Relaxed structures: Fm-3m NaCl(100) on P4/nmm AcOBr(001)

5 cells of NaCl(100) on 4 of AcOBr(001), with [031] along [100]; the film is strained by −2.1% and −2.1% in the plane and +1.1% along its normal. The learned potential PET-MAD placed the film on the substrate, for up to three pairs of terminations. DFT then relaxed up to 6 Å on each side of the interface, with the rest of the substrate held and the rest of the film rigid, and the same atoms of each slab alone.

The interface (24 Ac, 24 Br, 35 Cl, 35 Na and 24 O atoms), relaxed in r2SCAN+rVV10:
142
Lattice="8.5895 0 0 0 8.5895 0 0 0 53.76" pbc="T T F"
Br 2.14 0.006 6.686
Br 6.435 0.006 6.686
Br 2.14 4.301 6.686
Br 6.435 4.301 6.686
Ac 0.003 2.153 8.243
Ac 4.297 2.153 8.243
Ac 0.003 6.448 8.243
Ac 4.297 6.448 8.243
O 0.008 0.003 9.471
O 4.303 0.003 9.471
O 2.153 2.152 9.47
O 6.448 2.152 9.47
O 0.008 4.298 9.471
O 4.303 4.298 9.471
O 2.153 6.447 9.47
O 6.448 6.447 9.47
Ac 2.152 0.003 10.714
Ac 6.446 0.003 10.714
Ac 2.152 4.298 10.714
Ac 6.446 4.298 10.714
Br 0 2.147 12.174
Br 4.295 2.147 12.174
Br 0 6.442 12.174
Br 4.295 6.442 12.174
Br 2.147 0 14.195
Br 6.442 0 14.195
Br 2.147 4.295 14.195
Br 6.442 4.295 14.195
Ac 0 2.147 15.686
Ac 4.295 2.147 15.686
Ac 0 6.442 15.686
Ac 4.295 6.442 15.686
O 0 0 16.933
O 4.295 0 16.933
O 2.147 2.147 16.933
O 6.442 2.147 16.933
O 0 4.295 16.933
O 4.295 4.295 16.933
O 2.147 6.442 16.933
O 6.442 6.442 16.933
Ac 2.147 0 18.18
Ac 6.442 0 18.18
Ac 2.147 4.295 18.18
Ac 6.442 4.295 18.18
Br 0 2.147 19.671
Br 4.295 2.147 19.671
Br 0 6.442 19.671
Br 4.295 6.442 19.671
Br 2.147 0 21.692
Br 6.442 0 21.692
Br 2.147 4.295 21.692
Br 6.442 4.295 21.692
Ac 4.309 2.153 23.174
Ac 8.585 2.159 23.172
Ac 4.302 6.428 23.173
Ac 8.578 6.435 23.172
O 8.587 0.007 24.396
O 2.158 2.151 24.396
O 6.455 2.154 24.428
O 4.305 4.284 24.427
O 8.583 4.303 24.429
O 2.139 6.435 24.397
O 6.436 6.432 24.427
O 4.302 8.578 24.396
Ac 2.148 -0.001 25.618
Ac 2.149 4.295 25.641
Ac 6.443 8.586 25.64
Ac 6.445 4.292 25.717
Br 4.344 2.055 27.174
Br 0.099 2.188 27.182
Br 4.209 6.388 27.179
Br 8.54 6.534 27.185
Cl 6.508 4.23 29.571
Na 0.462 3.317 30.238
Na 3.994 5.115 30.24
Na 7.424 6.754 30.226
Na 5.63 1.697 30.254
Cl 1.427 5.891 30.335
Cl 8.214 0.731 30.367
Cl 3.034 2.529 30.391
Cl 4.851 7.715 30.365
Na 2.237 8.507 30.456
Na 8.231 0.755 33.109
Cl 5.668 1.679 33.095
Na 3.068 2.511 33.115
Cl 0.471 3.354 33.088
Cl 3.991 5.078 33.087
Na 1.397 5.91 33.089
Cl 7.394 6.748 33.082
Na 4.833 7.673 33.102
Na 6.525 4.215 33.175
Cl 2.235 8.501 33.174
Cl 8.247 0.776 35.918
Na 5.671 1.635 35.918
Cl 3.094 2.494 35.918
Na 0.517 3.353 35.918
Cl 6.529 4.212 35.918
Na 3.953 5.071 35.918
Cl 1.376 5.929 35.918
Na 7.388 6.788 35.918
Cl 4.812 7.647 35.918
Na 2.235 8.506 35.918
Na 8.247 0.776 38.724
Cl 5.671 1.635 38.724
Na 3.094 2.494 38.724
Cl 0.517 3.353 38.724
Na 6.529 4.212 38.724
Cl 3.953 5.071 38.724
Na 1.376 5.929 38.724
Cl 7.388 6.788 38.724
Na 4.812 7.647 38.724
Cl 2.235 8.506 38.724
Cl 8.247 0.776 41.529
Na 5.671 1.635 41.529
Cl 3.094 2.494 41.529
Na 0.517 3.353 41.529
Cl 6.529 4.212 41.529
Na 3.953 5.071 41.529
Cl 1.376 5.929 41.529
Na 7.388 6.788 41.529
Cl 4.812 7.647 41.529
Na 2.235 8.506 41.529
Cl 5.676 1.636 44.321
Cl 0.522 3.354 44.321
Cl 3.958 5.072 44.321
Cl 7.394 6.79 44.321
Cl 2.24 8.508 44.321
Na 8.259 0.781 44.35
Na 3.105 2.499 44.35
Na 6.541 4.217 44.35
Na 1.387 5.935 44.35
Na 4.823 7.652 44.35
Na 5.676 1.635 47.08
Na 0.522 3.353 47.08
Na 3.958 5.071 47.08
Na 7.394 6.789 47.08
Na 2.24 8.507 47.08
Cl 8.252 0.775 47.195
Cl 3.099 2.493 47.195
Cl 6.534 4.211 47.195
Cl 1.381 5.929 47.195
Cl 4.816 7.647 47.195

The strained slab of Fm-3m NaCl(100) alone (35 Cl and 35 Na atoms), relaxed in r2SCAN+rVV10:
70
Lattice="8.5895 0 0 0 8.5895 0 0 0 30.24" pbc="T T F"
Cl 8.255 0.761 6.653
Cl 3.101 2.48 6.655
Cl 6.538 4.197 6.658
Cl 1.385 5.916 6.655
Cl 4.82 7.634 6.652
Na 5.68 1.623 6.772
Na 0.524 3.34 6.773
Na 3.963 5.058 6.77
Na 7.398 6.775 6.772
Na 2.244 8.495 6.77
Na 8.255 0.763 9.484
Cl 5.678 1.619 9.522
Na 3.101 2.48 9.482
Cl 0.523 3.34 9.521
Na 6.538 4.197 9.492
Cl 3.96 5.055 9.522
Na 1.383 5.917 9.485
Cl 7.395 6.774 9.523
Na 4.82 7.635 9.48
Cl 2.241 8.493 9.521
Cl 8.251 0.766 12.311
Na 5.674 1.625 12.311
Cl 3.097 2.484 12.311
Na 0.52 3.343 12.311
Cl 6.533 4.202 12.311
Na 3.956 5.061 12.311
Cl 1.379 5.919 12.311
Na 7.392 6.778 12.311
Cl 4.815 7.637 12.311
Na 2.238 8.496 12.311
Na 8.251 0.766 15.117
Cl 5.674 1.625 15.117
Na 3.097 2.484 15.117
Cl 0.52 3.343 15.117
Na 6.533 4.202 15.117
Cl 3.956 5.061 15.117
Na 1.379 5.919 15.117
Cl 7.392 6.778 15.117
Na 4.815 7.637 15.117
Cl 2.238 8.496 15.117
Cl 8.251 0.766 17.922
Na 5.674 1.625 17.922
Cl 3.097 2.484 17.922
Na 0.52 3.343 17.922
Cl 6.533 4.202 17.922
Na 3.956 5.061 17.922
Cl 1.379 5.919 17.922
Na 7.392 6.778 17.922
Cl 4.815 7.637 17.922
Na 2.238 8.496 17.922
Na 8.262 0.771 20.744
Cl 5.679 1.626 20.714
Na 3.108 2.489 20.744
Cl 0.525 3.344 20.714
Na 6.544 4.207 20.744
Cl 3.961 5.062 20.714
Na 1.39 5.925 20.744
Cl 7.397 6.78 20.714
Na 4.826 7.643 20.744
Cl 2.243 8.498 20.714
Na 5.679 1.625 23.473
Na 0.526 3.343 23.473
Na 3.961 5.061 23.473
Na 7.397 6.779 23.473
Na 2.244 8.497 23.473
Cl 8.255 0.765 23.588
Cl 3.102 2.483 23.588
Cl 6.537 4.201 23.588
Cl 1.384 5.919 23.588
Cl 4.819 7.637 23.588
